Relaxed crystal structures

Ti6Nb21C26 (Fm-3m), relaxed in r2SCAN:
{"group": "Fm-3m", "cell": {"a": 13.361}, "sites": [["Ti", "24e", 0.1754, 0, 0], ["Nb", "32f", 0.1636, 0.1636, 0.1636], ["Nb", "48i", 0.5, 0.1678, 0.1678], ["Nb", "4b", 0.5, 0.5, 0.5], ["C", "48h", 0, 0.1642, 0.1642], ["C", "24e", 0.3312, 0, 0], ["C", "32f", 0.3331, 0.3331, 0.3331]]}

Sc6Nb21C26 (Fm-3m), relaxed in r2SCAN:
{"group": "Fm-3m", "cell": {"a": 13.506}, "sites": [["Sc", "24e", 0.1714, 0, 0], ["Nb", "32f", 0.1657, 0.1657, 0.1657], ["Nb", "48i", 0.5, 0.1654, 0.1654], ["Nb", "4b", 0.5, 0.5, 0.5], ["C", "48h", 0, 0.1688, 0.1688], ["C", "24e", 0.3338, 0, 0], ["C", "32f", 0.3333, 0.3333, 0.3333]]}

Sc6Nb21C26 (Fm-3m), relaxed in LDA:
{"group": "Fm-3m", "cell": {"a": 13.327}, "sites": [["Sc", "24e", 0.1714, 0, 0], ["Nb", "32f", 0.1658, 0.1658, 0.1658], ["Nb", "48i", 0.5, 0.1655, 0.1655], ["Nb", "4b", 0.5, 0.5, 0.5], ["C", "48h", 0, 0.1685, 0.1685], ["C", "24e", 0.3334, 0, 0], ["C", "32f", 0.3333, 0.3333, 0.3333]]}

Y6Nb21C26 (Fm-3m), relaxed in r2SCAN:
{"group": "Fm-3m", "cell": {"a": 13.737}, "sites": [["Y", "24e", 0.1714, 0, 0], ["Nb", "32f", 0.1688, 0.1688, 0.1688], ["Nb", "48i", 0.5, 0.1657, 0.1657], ["Nb", "4b", 0.5, 0.5, 0.5], ["C", "48h", 0, 0.174, 0.174], ["C", "24e", 0.3377, 0, 0], ["C", "32f", 0.3336, 0.3336, 0.3336]]}

Sc3Nb6C8 (P-31m), relaxed in r2SCAN:
{"group": "P-31m", "cell": {"a": 5.542, "c": 15.737}, "sites": [["C", "1a", 0, 0, 0], ["Sc", "6k", 0.3208, 0, 0.0913], ["C", "6k", 0.6645, 0, 0.1741], ["Nb", "2e", 0, 0, 0.2582], ["Nb", "4h", "1/3", "2/3", 0.2554], ["C", "6k", 0.3331, 0, 0.3372], ["Nb", "6k", 0.6654, 0, 0.4163], ["C", "1b", 0, 0, 0.5], ["C", "2d", "1/3", "2/3", 0.5]]}

Lu3Nb6C8 (P-31m), relaxed in r2SCAN:
{"group": "P-31m", "cell": {"a": 5.605, "c": 16.028}, "sites": [["C", "1a", 0, 0, 0], ["Lu", "6k", 0.326, 0, 0.0952], ["C", "6k", 0.6663, 0, 0.1822], ["Nb", "2e", 0, 0, 0.2638], ["Nb", "4h", "1/3", "2/3", 0.2619], ["C", "6k", 0.3332, 0, 0.3414], ["Nb", "6k", 0.6657, 0, 0.4182], ["C", "1b", 0, 0, 0.5], ["C", "2d", "1/3", "2/3", 0.5]]}

Y3Nb6C8 (P-31m), relaxed in r2SCAN:
{"group": "P-31m", "cell": {"a": 5.65, "c": 16.343}, "sites": [["C", "1a", 0, 0, 0], ["Y", "6k", 0.3271, 0, 0.1015], ["C", "6k", 0.6675, 0, 0.1905], ["Nb", "2e", 0, 0, 0.269], ["Nb", "4h", "1/3", "2/3", 0.2679], ["C", "6k", 0.3335, 0, 0.3455], ["Nb", "6k", 0.6664, 0, 0.4198], ["C", "1b", 0, 0, 0.5], ["C", "2d", "1/3", "2/3", 0.5]]}

Sc6Nb12C17 (P-31m), relaxed in r2SCAN:
{"group": "P-31m", "cell": {"a": 5.539, "c": 15.788}, "sites": [["C", "2c", "1/3", "2/3", 0], ["Sc", "6k", 0.3517, 0, 0.0884], ["C", "6k", 0.6702, 0, 0.1762], ["Nb", "2e", 0, 0, 0.2514], ["Nb", "4h", "1/3", "2/3", 0.2572], ["C", "6k", 0.3345, 0, 0.3373], ["Nb", "6k", 0.6705, 0, 0.4177], ["C", "1b", 0, 0, 0.5], ["C", "2d", "1/3", "2/3", 0.5]]}

Ca6Nb21C26 (Fm-3m), relaxed in r2SCAN:
{"group": "Fm-3m", "cell": {"a": 13.677}, "sites": [["Ca", "24e", 0.1658, 0, 0], ["Nb", "32f", 0.1684, 0.1684, 0.1684], ["Nb", "48i", 0.5, 0.1656, 0.1656], ["Nb", "4b", 0.5, 0.5, 0.5], ["C", "48h", 0, 0.1743, 0.1743], ["C", "24e", 0.338, 0, 0], ["C", "32f", 0.3335, 0.3335, 0.3335]]}

Ca6Nb34C39 (I4/m), relaxed in r2SCAN:
{"group": "I4/m", "cell": {"a": 10.139, "c": 18.123}, "sites": [["Ca", "8h", 0.0988, 0.1995, 0], ["Ca", "4e", 0, 0, 0.1248], ["Nb", "4c", 0, 0.5, 0], ["Nb", "8h", 0.3959, 0.304, 0], ["Nb", "4e", 0, 0, 0.3783], ["Nb", "16i", 0.3045, 0.1009, 0.1263], ["Nb", "16i", 0.2015, 0.4019, 0.1248], ["Nb", "16i", 0.0999, 0.1991, 0.2512], ["Nb", "4d", 0, 0.5, 0.25], ["C", "2b", 0, 0, 0.5], ["C", "8h", 0.3128, 0.1057, 0], ["C", "8h", 0.2026, 0.4073, 0], ["C", "16i", 0.1043, 0.211, 0.132], ["C", "8g", 0, 0.5, 0.1252], ["C", "16i", 0.3982, 0.3014, 0.1242], ["C", "4e", 0, 0, 0.2548], ["C", "16i", 0.3, 0.0992, 0.2503]]}

Mg6Nb21C26 (Fm-3m), relaxed in LDA:
{"group": "Fm-3m", "cell": {"a": 13.284}, "sites": [["Mg", "24e", 0.1731, 0, 0], ["Nb", "32f", 0.1653, 0.1653, 0.1653], ["Nb", "48i", 0.5, 0.1656, 0.1656], ["Nb", "4b", 0.5, 0.5, 0.5], ["C", "48h", 0, 0.1682, 0.1682], ["C", "24e", 0.3359, 0, 0], ["C", "32f", 0.3333, 0.3333, 0.3333]]}

Yb6Nb34C39 (I4/m), relaxed in r2SCAN:
{"group": "I4/m", "cell": {"a": 10.115, "c": 18.094}, "sites": [["Yb", "8h", 0.1011, 0.2036, 0], ["Yb", "4e", 0, 0, 0.128], ["Nb", "4c", 0, 0.5, 0], ["Nb", "8h", 0.3991, 0.303, 0], ["Nb", "4e", 0, 0, 0.3765], ["Nb", "16i", 0.3025, 0.1008, 0.1256], ["Nb", "16i", 0.2004, 0.402, 0.1249], ["Nb", "16i", 0.1, 0.2013, 0.2514], ["Nb", "4d", 0, 0.5, 0.25], ["C", "2b", 0, 0, 0.5], ["C", "8h", 0.3083, 0.104, 0], ["C", "8h", 0.2014, 0.4047, 0], ["C", "16i", 0.1033, 0.2071, 0.1298], ["C", "8g", 0, 0.5, 0.1255], ["C", "16i", 0.3993, 0.3019, 0.1245], ["C", "4e", 0, 0, 0.2532], ["C", "16i", 0.3003, 0.0995, 0.2505]]}

Ca5Nb35C39 (P4/m), relaxed in LDA:
{"group": "P4/m", "cell": {"a": 14.12, "c": 4.458}, "sites": [["Ca", "1b", 0, 0, 0.5], ["Ca", "4j", 0.0492, 0.1498, 0], ["Nb", "4j", 0.3518, 0.0497, 0], ["Nb", "4j", 0.2502, 0.2534, 0], ["Nb", "4j", 0.1509, 0.4541, 0], ["Nb", "4j", 0.4485, 0.3508, 0], ["Nb", "1d", 0.5, 0.5, 0.5], ["Nb", "2f", 0, 0.5, 0.5], ["Nb", "4k", 0.2042, 0.1034, 0.5], ["Nb", "4k", 0.1, 0.3014, 0.5], ["Nb", "4k", 0.3991, 0.2021, 0.5], ["Nb", "4k", 0.2995, 0.4022, 0.5], ["C", "1c", 0.5, 0.5, 0], ["C", "2e", 0, 0.5, 0], ["C", "4j", 0.2092, 0.106, 0], ["C", "4j", 0.1012, 0.307, 0], ["C", "4j", 0.3986, 0.2018, 0], ["C", "4j", 0.2999, 0.4032, 0], ["C", "4k", 0.053, 0.1601, 0.5], ["C", "4k", 0.3516, 0.0506, 0.5], ["C", "4k", 0.2501, 0.2532, 0.5], ["C", "4k", 0.1508, 0.4531, 0.5], ["C", "4k", 0.449, 0.3511, 0.5]]}

Yb6Nb13C18 (R-3), relaxed in r2SCAN:
{"group": "R-3", "cell": {"a": 14.104, "c": 7.914}, "sites": [["Yb", "18f", 0.018, 0.1431, 0.1706], ["Nb", "3b", 0, 0, 0.5], ["Nb", "18f", 0.7538, 0.0349, 0.1659], ["Nb", "18f", 0.8945, 0.1583, 0.5013], ["C", "18f", 0.8734, 0.0183, 0.3421], ["C", "18f", 0.1623, 0.2702, -0.0004], ["C", "18f", 0.0352, 0.2829, 0.3376]]}

Yb6Nb13C18 (R-3), relaxed in LDA:
{"group": "R-3", "cell": {"a": 13.893, "c": 7.795}, "sites": [["Yb", "18f", 0.0178, 0.1428, 0.1706], ["Nb", "3b", 0, 0, 0.5], ["Nb", "18f", 0.7539, 0.0347, 0.1652], ["Nb", "18f", 0.895, 0.159, 0.5018], ["C", "18f", 0.8738, 0.0182, 0.3405], ["C", "18f", 0.1615, 0.269, -0.0003], ["C", "18f", 0.0352, 0.2823, 0.3368]]}

Yb6Nb13C18 (R-3m), relaxed in r2SCAN:
{"group": "R-3m", "cell": {"a": 3.228, "c": 152.352}, "sites": [["Nb", "3a", 0, 0, 0], ["C", "6c", "1/3", "-1/3", 0.3415], ["Yb", "6c", "-1/3", "1/3", 0.6848], ["C", "6c", 0, 0, 0.0283], ["Nb", "6c", "1/3", "-1/3", 0.3695], ["C", "6c", "-1/3", "1/3", 0.7114], ["Nb", "6c", 0, 0, 0.0533], ["C", "6c", "1/3", "-1/3", 0.3945], ["Yb", "6c", "-1/3", "1/3", 0.7379], ["C", "6c", 0, 0, 0.0813], ["Nb", "6c", "1/3", "-1/3", 0.4227], ["C", "6c", "-1/3", "1/3", 0.7644], ["Nb", "6c", 0, 0, 0.1063], ["C", "6c", "1/3", "-1/3", 0.4475], ["Yb", "6c", "-1/3", "1/3", 0.7909], ["C", "6c", 0, 0, 0.1343], ["Nb", "6c", "1/3", "-1/3", 0.4755], ["C", "6c", "-1/3", "1/3", 0.8178], ["Nb", "6c", 0, 0, 0.1586]]}
